Relaxed structures from a DFT study of these cases:
- interstitial Cl in Cu (Fm-3m)
- a neutral Cu vacancy in Cu (Fm-3m)
- Cl trapped at a vacancy in Cu (Fm-3m)
- Cl migration by the interstitial mechanism in Cu (Fm-3m)

They can include metastable forms, forms that only their symmetry keeps from distorting, and reference structures, such as a clean host or a free molecule. Many lattices were held, and may come from another functional. Learned potentials proposed many of the starting structures, and made any amorphous part.

A supercell (1 Cl and 108 Cu atoms), relaxed in r2SCAN:
109
Lattice="0 0 10.7382 10.7382 0 0 0 10.7382 0" pbc="T T T"
Cl 1.785 1.785 1.73
Cu 3.968 1.793 1.81
Cu 7.156 1.79 1.792
Cu 10.344 1.792 1.806
Cu 5.434 3.654 1.792
Cu 8.876 3.651 1.792
Cu 1.791 3.968 1.809
Cu 3.654 5.434 1.792
Cu 7.16 5.406 1.792
Cu 10.662 5.43 1.791
Cu 1.79 7.156 1.792
Cu 5.406 7.16 1.791
Cu 8.915 7.16 1.792
Cu 3.652 8.876 1.792
Cu 7.159 8.915 1.792
Cu 10.665 8.879 1.791
Cu 1.793 10.344 1.807
Cu 5.431 10.662 1.791
Cu 8.879 10.665 1.792
Cu 3.616 3.616 3.616
Cu 7.158 3.609 3.609
Cu 10.704 3.614 3.614
Cu 5.393 5.394 3.606
Cu 8.929 5.392 3.604
Cu 3.609 7.159 3.609
Cu 7.162 7.162 3.599
Cu 10.709 7.159 3.607
Cu 5.392 8.928 3.604
Cu 8.93 8.93 3.603
Cu 3.614 10.704 3.615
Cu 7.159 10.709 3.607
Cu 10.707 10.705 3.611
Cu 5.439 1.791 3.659
Cu 8.874 1.791 3.656
Cu 1.791 5.439 3.658
Cu 1.792 8.873 3.656
Cu 1.796 1.795 3.93
Cu 3.648 1.792 5.429
Cu 7.16 1.79 5.407
Cu 10.675 1.791 5.423
Cu 1.792 3.647 5.429
Cu 5.393 3.605 5.394
Cu 8.93 3.603 5.392
Cu 3.605 5.393 5.394
Cu 7.162 5.388 5.39
Cu 10.713 5.392 5.393
Cu 1.79 7.16 5.407
Cu 5.388 7.163 5.39
Cu 8.934 7.162 5.388
Cu 3.603 8.929 5.393
Cu 7.162 8.935 5.388
Cu 10.715 8.93 5.39
Cu 1.791 10.675 5.424
Cu 5.392 10.713 5.394
Cu 8.931 10.715 5.39
Cu 1.79 1.791 7.166
Cu 5.407 1.79 7.156
Cu 8.915 1.79 7.153
Cu 3.607 3.607 7.157
Cu 7.162 3.597 7.163
Cu 10.71 3.605 7.156
Cu 1.79 5.407 7.155
Cu 5.388 5.388 7.164
Cu 8.934 5.386 7.163
Cu 3.596 7.162 7.163
Cu 7.162 7.162 7.163
Cu 10.718 7.162 7.162
Cu 1.79 8.915 7.154
Cu 5.386 8.934 7.163
Cu 8.935 8.935 7.162
Cu 3.605 10.711 7.157
Cu 7.162 10.719 7.162
Cu 10.712 10.712 7.155
Cu 3.662 1.792 8.87
Cu 7.16 1.79 8.917
Cu 10.651 1.789 8.873
Cu 5.392 3.602 8.93
Cu 8.928 3.601 8.93
Cu 1.79 3.663 8.87
Cu 3.602 5.392 8.93
Cu 7.161 5.386 8.935
Cu 10.713 5.391 8.93
Cu 1.789 7.16 8.916
Cu 5.386 7.162 8.936
Cu 8.934 7.162 8.935
Cu 3.6 8.929 8.931
Cu 7.161 8.935 8.936
Cu 10.714 8.929 8.931
Cu 1.789 10.652 8.873
Cu 5.391 10.714 8.93
Cu 8.929 10.714 8.931
Cu 1.79 1.791 10.302
Cu 5.426 1.79 10.669
Cu 8.881 1.789 10.671
Cu 3.611 3.613 10.705
Cu 7.158 3.604 10.712
Cu 10.703 3.61 10.705
Cu 1.788 5.427 10.669
Cu 5.392 5.391 10.715
Cu 8.928 5.39 10.715
Cu 3.603 7.158 10.712
Cu 7.161 7.162 10.72
Cu 10.711 7.158 10.713
Cu 1.79 8.882 10.671
Cu 5.389 8.929 10.715
Cu 8.929 8.93 10.716
Cu 3.61 10.706 10.705
Cu 7.158 10.712 10.713
Cu 10.705 10.704 10.706

A supercell (1 Cl and 108 Cu atoms), relaxed in r2SCAN:
109
Lattice="0 0 10.7382 10.7382 0 0 0 10.7382 0" pbc="T T T"
Cl 1.978 1.786 1.635
Cu 4.111 1.793 1.846
Cu 7.137 1.791 1.793
Cu 10.472 1.796 1.818
Cu 8.907 3.63 1.789
Cu 5.467 3.692 1.787
Cu 1.731 3.951 1.834
Cu 3.639 5.417 1.788
Cu 7.18 5.41 1.787
Cu 10.654 5.447 1.788
Cu 1.792 7.159 1.791
Cu 5.402 7.161 1.787
Cu 8.916 7.16 1.788
Cu 3.639 8.899 1.79
Cu 7.181 8.912 1.788
Cu 10.655 8.869 1.789
Cu 1.729 10.363 1.836
Cu 5.464 10.629 1.788
Cu 8.909 10.696 1.79
Cu 8.9 1.793 3.633
Cu 3.622 3.614 3.61
Cu 7.173 3.613 3.606
Cu 10.701 3.619 3.616
Cu 5.396 5.396 3.601
Cu 8.931 5.393 3.602
Cu 3.612 7.159 3.597
Cu 7.163 7.162 3.595
Cu 10.71 7.16 3.608
Cu 5.395 8.926 3.6
Cu 8.932 8.93 3.6
Cu 3.621 10.706 3.609
Cu 7.173 10.708 3.605
Cu 10.703 10.705 3.614
Cu 5.478 1.792 3.708
Cu 1.794 5.444 3.655
Cu 1.794 8.872 3.656
Cu 1.745 1.796 3.859
Cu 3.624 1.792 5.404
Cu 7.183 1.791 5.409
Cu 10.684 1.793 5.422
Cu 1.794 3.634 5.411
Cu 5.395 3.609 5.395
Cu 8.933 3.605 5.389
Cu 3.606 5.392 5.388
Cu 7.163 5.39 5.388
Cu 10.716 5.393 5.389
Cu 1.794 7.16 5.401
Cu 5.388 7.162 5.386
Cu 8.935 7.162 5.386
Cu 3.604 8.93 5.387
Cu 7.163 8.932 5.386
Cu 10.717 8.93 5.387
Cu 1.794 10.692 5.409
Cu 5.394 10.709 5.393
Cu 8.934 10.713 5.387
Cu 5.406 1.79 7.143
Cu 8.917 1.79 7.138
Cu 3.607 3.603 7.149
Cu 10.714 3.612 7.148
Cu 1.793 5.407 7.142
Cu 1.792 8.914 7.139
Cu 3.605 10.714 7.148
Cu 10.714 10.708 7.147
Cu 1.79 1.792 7.173
Cu 7.163 3.598 7.16
Cu 5.387 5.388 7.162
Cu 8.935 5.388 7.161
Cu 3.597 7.161 7.16
Cu 7.162 7.161 7.161
Cu 10.722 7.162 7.159
Cu 5.386 8.933 7.161
Cu 8.936 8.933 7.16
Cu 7.163 10.717 7.16
Cu 10.621 1.791 8.847
Cu 3.662 1.79 8.87
Cu 7.18 1.789 8.91
Cu 5.394 3.6 8.925
Cu 8.929 3.604 8.927
Cu 1.794 3.681 8.86
Cu 3.602 5.392 8.929
Cu 7.161 5.386 8.934
Cu 10.717 5.394 8.927
Cu 1.792 7.161 8.918
Cu 5.385 7.161 8.934
Cu 8.936 7.161 8.933
Cu 3.601 8.928 8.929
Cu 7.161 8.934 8.934
Cu 10.717 8.928 8.928
Cu 1.793 10.635 8.862
Cu 5.393 10.714 8.925
Cu 8.93 10.712 8.928
Cu 1.726 1.79 10.24
Cu 5.45 1.789 10.64
Cu 8.913 1.791 10.698
Cu 3.62 3.607 10.702
Cu 7.172 3.601 10.709
Cu 10.704 3.612 10.7
Cu 1.793 5.419 10.68
Cu 5.393 5.394 10.711
Cu 8.931 5.39 10.711
Cu 3.6 7.16 10.716
Cu 7.162 7.162 10.717
Cu 10.717 7.16 10.708
Cu 1.792 8.896 10.683
Cu 5.392 8.927 10.712
Cu 8.933 8.931 10.713
Cu 3.618 10.707 10.702
Cu 7.172 10.714 10.711
Cu 10.705 10.704 10.702

A supercell (1 Cl and 108 Cu atoms), relaxed in r2SCAN:
109
Lattice="0 0 10.7382 10.7382 0 0 0 10.7382 0" pbc="T T T"
Cl 2.006 1.747 1.751
Cu 4.14 1.804 1.806
Cu 7.145 1.793 1.794
Cu 10.49 1.8 1.8
Cu 8.916 3.63 1.793
Cu 5.478 3.701 1.793
Cu 1.734 3.928 1.804
Cu 3.638 5.414 1.792
Cu 7.189 5.41 1.792
Cu 10.67 5.443 1.792
Cu 1.796 7.163 1.792
Cu 5.409 7.157 1.791
Cu 8.922 7.154 1.792
Cu 3.647 8.893 1.791
Cu 7.19 8.911 1.791
Cu 10.649 8.86 1.792
Cu 1.726 10.329 1.8
Cu 5.476 10.629 1.791
Cu 8.919 10.697 1.793
Cu 8.916 1.792 3.631
Cu 3.628 3.611 3.613
Cu 7.182 3.61 3.611
Cu 10.707 3.619 3.62
Cu 1.8 5.428 3.648
Cu 5.4 5.396 3.607
Cu 8.937 5.393 3.607
Cu 3.614 7.158 3.601
Cu 7.168 7.162 3.599
Cu 10.719 7.157 3.613
Cu 5.4 8.927 3.602
Cu 8.937 8.929 3.606
Cu 3.627 10.707 3.608
Cu 7.181 10.71 3.608
Cu 10.709 10.703 3.617
Cu 5.479 1.792 3.702
Cu 1.8 8.874 3.658
Cu 1.734 1.804 3.931
Cu 3.639 1.791 5.415
Cu 7.19 1.791 5.411
Cu 10.669 1.791 5.445
Cu 1.8 3.648 5.429
Cu 5.4 3.606 5.397
Cu 8.937 3.606 5.394
Cu 3.612 5.391 5.392
Cu 7.167 5.389 5.39
Cu 10.723 5.393 5.394
Cu 1.8 7.156 5.405
Cu 5.392 7.163 5.388
Cu 8.94 7.162 5.39
Cu 3.61 8.931 5.39
Cu 7.167 8.934 5.388
Cu 10.724 8.929 5.392
Cu 1.8 10.678 5.421
Cu 5.399 10.713 5.395
Cu 8.938 10.713 5.393
Cu 1.796 1.792 7.163
Cu 5.409 1.79 7.158
Cu 8.922 1.791 7.156
Cu 3.615 3.6 7.159
Cu 7.168 3.598 7.163
Cu 10.719 3.612 7.158
Cu 1.8 5.404 7.157
Cu 5.392 5.387 7.163
Cu 8.94 5.389 7.163
Cu 3.604 7.162 7.163
Cu 7.167 7.162 7.163
Cu 10.729 7.162 7.162
Cu 1.799 8.917 7.156
Cu 5.391 8.935 7.162
Cu 8.941 8.933 7.162
Cu 3.611 10.717 7.158
Cu 7.168 10.718 7.162
Cu 10.721 10.707 7.157
Cu 3.646 1.79 8.895
Cu 7.189 1.79 8.912
Cu 10.65 1.791 8.861
Cu 5.399 3.601 8.928
Cu 8.937 3.605 8.93
Cu 1.8 3.657 8.875
Cu 3.61 5.389 8.931
Cu 7.167 5.387 8.935
Cu 10.724 5.391 8.93
Cu 1.799 7.155 8.918
Cu 5.391 7.162 8.935
Cu 8.941 7.161 8.933
Cu 3.608 8.931 8.931
Cu 7.167 8.934 8.934
Cu 10.724 8.929 8.929
Cu 1.798 10.664 8.881
Cu 5.399 10.715 8.928
Cu 8.937 10.713 8.929
Cu 1.727 1.8 10.333
Cu 5.475 1.79 10.63
Cu 8.919 1.792 10.698
Cu 3.628 3.608 10.708
Cu 7.18 3.607 10.712
Cu 10.709 3.616 10.703
Cu 1.8 5.42 10.679
Cu 5.399 5.394 10.714
Cu 8.937 5.392 10.713
Cu 3.611 7.157 10.717
Cu 7.167 7.161 10.719
Cu 10.721 7.156 10.708
Cu 1.798 8.879 10.664
Cu 5.399 8.927 10.715
Cu 8.937 8.928 10.713
Cu 3.626 10.705 10.707
Cu 7.182 10.711 10.712
Cu 10.708 10.702 10.703

A supercell (1 Cl and 107 Cu atoms), relaxed in r2SCAN:
108
Lattice="0 0 10.7382 10.7382 0 0 0 10.7382 0" pbc="T T T"
Cl 10.736 0.012 0.009
Cu 1.851 1.849 0
Cu 5.37 1.8 -0.001
Cu 0.001 3.599 -0.001
Cu 3.601 3.6 0
Cu 7.136 3.6 -0.001
Cu 1.803 5.368 -0.001
Cu 5.369 5.368 0
Cu 8.936 5.368 0
Cu 3.602 7.136 -0.001
Cu 7.137 7.136 0
Cu 5.37 8.936 0
Cu 8.89 8.883 0.002
Cu 7.142 10.737 0
Cu 5.37 -0.001 1.801
Cu 3.59 1.798 1.798
Cu 7.15 1.797 1.797
Cu 1.799 3.588 1.798
Cu 5.369 3.583 1.799
Cu 8.939 3.589 1.799
Cu 0 5.368 1.802
Cu 3.584 5.368 1.799
Cu 7.153 5.368 1.799
Cu 1.799 7.148 1.797
Cu 8.94 7.146 1.799
Cu 5.369 7.154 1.799
Cu 3.588 8.939 1.797
Cu 7.15 8.94 1.798
Cu 1.853 -0.001 1.852
Cu 8.889 0 1.855
Cu 10.737 1.857 1.857
Cu 0.001 8.883 1.851
Cu 0.001 -0.001 3.6
Cu 3.602 -0.001 3.601
Cu 7.137 -0.001 3.601
Cu 1.799 1.798 3.589
Cu 5.369 1.799 3.584
Cu 8.939 1.799 3.592
Cu 0 3.603 3.603
Cu 3.584 3.583 3.584
Cu 7.154 3.583 3.584
Cu 1.8 5.369 3.584
Cu 5.369 5.368 3.586
Cu 8.937 5.368 3.584
Cu 0 7.136 3.601
Cu 3.583 7.154 3.583
Cu 7.154 7.154 3.583
Cu 1.798 8.939 3.589
Cu 5.369 8.938 3.583
Cu 8.94 8.939 3.589
Cu 5.369 -0.001 5.369
Cu 8.935 -0.001 5.368
Cu 0 1.802 5.369
Cu 3.584 1.799 5.369
Cu 7.153 1.799 5.37
Cu 1.8 3.584 5.369
Cu 5.368 3.585 5.37
Cu 8.938 3.584 5.37
Cu 0 5.369 5.369
Cu 3.586 5.368 5.369
Cu 7.151 5.368 5.37
Cu 1.8 7.154 5.369
Cu 5.369 7.152 5.369
Cu 8.937 7.153 5.369
Cu 0 8.935 5.368
Cu 3.584 8.938 5.369
Cu 7.154 8.938 5.369
Cu 1.803 10.737 5.369
Cu 7.137 -0.001 7.137
Cu 1.799 1.797 7.148
Cu 8.94 1.798 7.149
Cu 0 3.602 7.136
Cu -0.001 7.135 7.136
Cu 1.798 8.938 7.148
Cu 8.939 8.938 7.148
Cu -0.001 10.736 7.136
Cu 3.601 10.737 7.137
Cu 5.369 1.798 7.155
Cu 3.583 3.582 7.155
Cu 7.154 3.582 7.155
Cu 1.8 5.369 7.154
Cu 5.369 5.368 7.152
Cu 8.938 5.368 7.154
Cu 3.584 7.154 7.155
Cu 7.154 7.154 7.155
Cu 5.37 8.938 7.155
Cu 3.587 1.796 8.94
Cu 7.15 1.796 8.94
Cu 0.003 1.852 8.882
Cu 1.798 3.588 8.94
Cu 5.368 3.582 8.939
Cu 8.94 3.588 8.939
Cu 0 5.368 8.936
Cu 3.584 5.368 8.938
Cu 7.154 5.368 8.938
Cu 1.798 7.148 8.939
Cu 8.939 7.147 8.94
Cu 5.37 7.154 8.939
Cu 3.589 8.939 8.939
Cu 7.151 8.94 8.941
Cu 10.735 8.883 8.884
Cu 1.848 10.732 8.884
Cu 5.37 10.737 8.937
Cu 8.891 10.737 8.884
Cu 8.887 1.853 10.737
Cu 0.001 7.137 10.737
Cu 1.852 8.884 10.735
Cu 3.598 10.737 10.737
